Relaxed crystal structures

Si2Te3 (R-3m), relaxed in rev-vdW-DF2:
{"group": "R-3m", "cell": {"a": 3.893, "c": 29.924}, "sites": [["Si", "6c", 0, 0, 0.3939], ["Te", "3a", 0, 0, 0], ["Te", "6c", 0, 0, 0.2212]]}

Pd2Te3 (P63/mmc), relaxed in rev-vdW-DF2:
{"group": "P6_3/mmc", "cell": {"a": 4.125, "c": 15.916}, "sites": [["Pd", "4e", 0, 0, 0.1575], ["Te", "2c", "1/3", "2/3", 0.25], ["Te", "4f", "1/3", "2/3", 0.5739]]}

Nb2Te3 (P63/mmc), relaxed in rev-vdW-DF2:
{"group": "P6_3/mmc", "cell": {"a": 3.624, "c": 21.662}, "sites": [["Nb", "4e", 0, 0, 0.1627], ["Te", "2c", "1/3", "2/3", 0.25], ["Te", "4f", "1/3", "2/3", 0.5769]]}

Ge2Te3 (P-3m1), relaxed in rev-vdW-DF2:
{"group": "P-3m1", "cell": {"a": 4.037, "c": 9.775}, "sites": [["Ge", "2d", "1/3", "2/3", 0.1915], ["Te", "1a", 0, 0, 0], ["Te", "2d", "1/3", "2/3", 0.6455]]}

Ti2Te3 (P63/mmc), relaxed in rev-vdW-DF2:
{"group": "P6_3/mmc", "cell": {"a": 3.791, "c": 19.952}, "sites": [["Ti", "4e", 0, 0, 0.1611], ["Te", "2c", "1/3", "2/3", 0.25], ["Te", "4f", "1/3", "2/3", 0.5772]]}

Hf2Te3 (P63/mmc), relaxed in rev-vdW-DF2:
{"group": "P6_3/mmc", "cell": {"a": 3.86, "c": 20.8}, "sites": [["Hf", "4e", 0, 0, 0.1585], ["Te", "2c", "1/3", "2/3", 0.25], ["Te", "4f", "1/3", "2/3", 0.5728]]}

Ge2Te3 (P63/mmc), relaxed in rev-vdW-DF2:
{"group": "P6_3/mmc", "cell": {"a": 4.006, "c": 20.202}, "sites": [["Ge", "4e", 0, 0, 0.1541], ["Te", "2c", "1/3", "2/3", 0.25], ["Te", "4f", "1/3", "2/3", 0.5767]]}

As2Te3 (R-3m), no spin, relaxed in rev-vdW-DF2:
{"group": "R-3m", "cell": {"a": 4.083, "c": 29.339}, "sites": [["As", "6c", 0, 0, 0.3964], ["Te", "3a", 0, 0, 0], ["Te", "6c", 0, 0, 0.2156]]}

As2Te3 (P63/mmc), no spin, relaxed in rev-vdW-DF2:
{"group": "P6_3/mmc", "cell": {"a": 4.07, "c": 19.687}, "sites": [["As", "4e", 0, 0, 0.1534], ["Te", "2c", "1/3", "2/3", 0.25], ["Te", "4f", "1/3", "2/3", 0.572]]}
